Relaxed structures: PbZrO3/PbHfO3 on Ca0.5Pb0.5HfO3(001)

Each layer is strained to the substrate's lattice, and an alloy is one ordered cell. In a superlattice, the layers' middles were held while the interfaces relaxed.

Bulk PbZrO3, strained in its (001) plane, started from a⁻a⁻c⁺ tilts (PbZrO3), relaxed in r2SCAN:
{"group": "Pnma", "cell": {"a": 5.727, "b": 8.427, "c": 5.727}, "sites": [["O", "4c", 0.0089, 0.25, 0.0606], ["O", "8d", 0.2016, 0.0287, 0.7013], ["Pb", "4c", 0.0178, 0.75, 0.5024], ["Zr", "4a", 0, 0, 0]]}

Bulk PbZrO3, strained in its (001) plane, started from a⁻a⁻c⁻ tilts (PbZrO3), relaxed in r2SCAN:
{"group": "C2/c", "cell": {"a": 10.178, "b": 5.727, "c": 5.727, "beta": 123.82}, "sites": [["O", "4e", 0, 0.2936, 0.75], ["O", "8f", 0.2342, 0.0549, 0.6797], ["Pb", "4e", 0, 0.2625, 0.25], ["Zr", "4c", 0.25, 0.25, 0]]}

Bulk PbHfO3, strained in its (001) plane, started from a⁻a⁻c⁺ tilts (PbHfO3), relaxed in r2SCAN:
{"group": "Pnma", "cell": {"a": 5.727, "b": 8.329, "c": 5.727}, "sites": [["Hf", "4a", 0, 0, 0], ["O", "4c", 0.0071, 0.25, 0.0573], ["O", "8d", 0.208, 0.028, 0.7078], ["Pb", "4c", 0.0147, 0.75, 0.5007]]}

Bulk PbHfO3, strained in its (001) plane, started from a⁻a⁻c⁻ tilts (PbHfO3), relaxed in r2SCAN:
{"group": "C2/c", "cell": {"a": 10.105, "b": 5.727, "c": 5.727, "beta": 124.19}, "sites": [["Hf", "4d", 0.25, 0.25, 0.5], ["O", "4e", 0, 0.2909, 0.25], ["O", "8f", 0.2343, 0.049, 0.1856], ["Pb", "4e", 0, 0.2607, 0.75]]}

A superlattice of the two layers (11 Hf, 72 O, 24 Pb and 13 Zr atoms), relaxed in r2SCAN:
120
Lattice="5.727 0 0 0 5.727 0 0 0 50.2923" pbc="T T T"
O 4.04 1.177 0.226
O 4.559 4.05 0.223
O 0.322 0.037 2.075
Pb 0.002 2.795 2.08
O 2.534 2.902 2.088
Pb 2.86 5.659 2.081
O 4.055 1.196 3.933
O 4.534 4.059 3.933
Hf 5.726 0.003 4.163
Hf 2.863 2.866 4.169
O 1.193 1.67 4.399
O 1.669 4.535 4.399
Pb 2.866 0.083 6.246
O 3.19 2.827 6.248
Pb 5.724 2.947 6.246
O 5.401 5.69 6.246
O 1.19 1.672 8.096
O 1.674 4.536 8.096
Hf 0 0 8.329
Hf 2.864 2.864 8.329
O 4.053 1.191 8.562
O 4.537 4.055 8.562
O 0.328 0.041 10.411
Pb 0.004 2.779 10.411
O 2.536 2.904 10.411
Pb 2.859 5.643 10.411
O 4.053 1.191 12.26
O 4.537 4.055 12.26
Hf 0 0 12.493
Hf 2.864 2.864 12.493
O 1.19 1.672 12.727
O 1.674 4.536 12.727
Pb 2.868 0.084 14.576
O 3.191 2.823 14.576
Pb 5.723 2.948 14.576
O 5.399 5.686 14.576
O 1.191 1.672 16.426
O 1.675 4.536 16.426
Hf 0.001 0 16.658
Hf 2.865 2.864 16.658
O 4.054 1.191 16.89
O 4.539 4.054 16.889
O 0.327 0.039 18.74
Pb 0.005 2.782 18.742
O 2.539 2.902 18.739
Pb 2.862 5.646 18.741
O 4.055 1.194 20.59
O 4.533 4.06 20.585
Hf 0.002 0.001 20.821
Hf 2.863 2.865 20.821
O 1.189 1.674 21.052
O 1.672 4.534 21.054
Pb 2.879 0.088 22.905
O 3.196 2.819 22.906
Pb 5.722 2.952 22.905
O 5.395 5.68 22.906
O 1.151 1.709 24.775
O 1.713 4.57 24.774
Zr 2.867 2.86 25.01
Zr 0.001 5.723 25.01
O 4.012 1.145 25.242
O 4.579 4.011 25.247
O 0.344 0.05 27.118
Pb 0.02 2.763 27.119
O 2.526 2.912 27.118
Pb 2.851 5.627 27.12
O 4.019 1.154 28.985
O 4.578 4.017 28.986
Zr 0.002 0 29.225
Zr 2.867 2.863 29.225
O 1.156 1.709 29.464
O 1.714 4.573 29.464
Pb 2.879 0.099 31.333
O 3.209 2.814 31.332
Pb 5.714 2.963 31.332
O 5.384 5.677 31.332
O 1.153 1.709 33.196
O 1.711 4.573 33.196
Zr 0 0 33.438
Zr 2.864 2.864 33.438
O 4.016 1.154 33.681
O 4.574 4.018 33.681
O 0.347 0.051 35.545
Pb 0.014 2.761 35.545
O 2.517 2.914 35.545
Pb 2.85 5.625 35.545
O 4.016 1.154 37.41
O 4.574 4.018 37.41
Zr 0 0 37.652
Zr 2.864 2.864 37.652
O 1.153 1.709 37.894
O 1.711 4.573 37.894
Pb 2.877 0.102 39.759
O 3.21 2.813 39.759
Pb 5.713 2.966 39.759
O 5.38 5.676 39.759
O 1.153 1.711 41.625
O 1.71 4.575 41.625
Zr 5.726 0.003 41.866
Zr 2.864 2.866 41.865
O 4.015 1.157 42.104
O 4.575 4.02 42.105
O 0.341 0.056 43.974
Pb 0.015 2.769 43.972
O 2.521 2.919 43.971
Pb 2.847 5.633 43.971
O 4.012 1.154 45.844
O 4.578 4.019 45.845
Zr 0 0.004 46.084
Zr 2.863 2.868 46.078
O 1.15 1.715 46.317
O 1.713 4.579 46.317
Pb 2.88 0.111 48.184
O 3.206 2.81 48.179
Pb 5.709 2.975 48.185
O 5.389 5.676 48.193
O 1.688 4.57 50.047
O 1.161 1.697 50.05
Hf 0.001 0.012 50.284
Zr 2.858 2.876 50.284
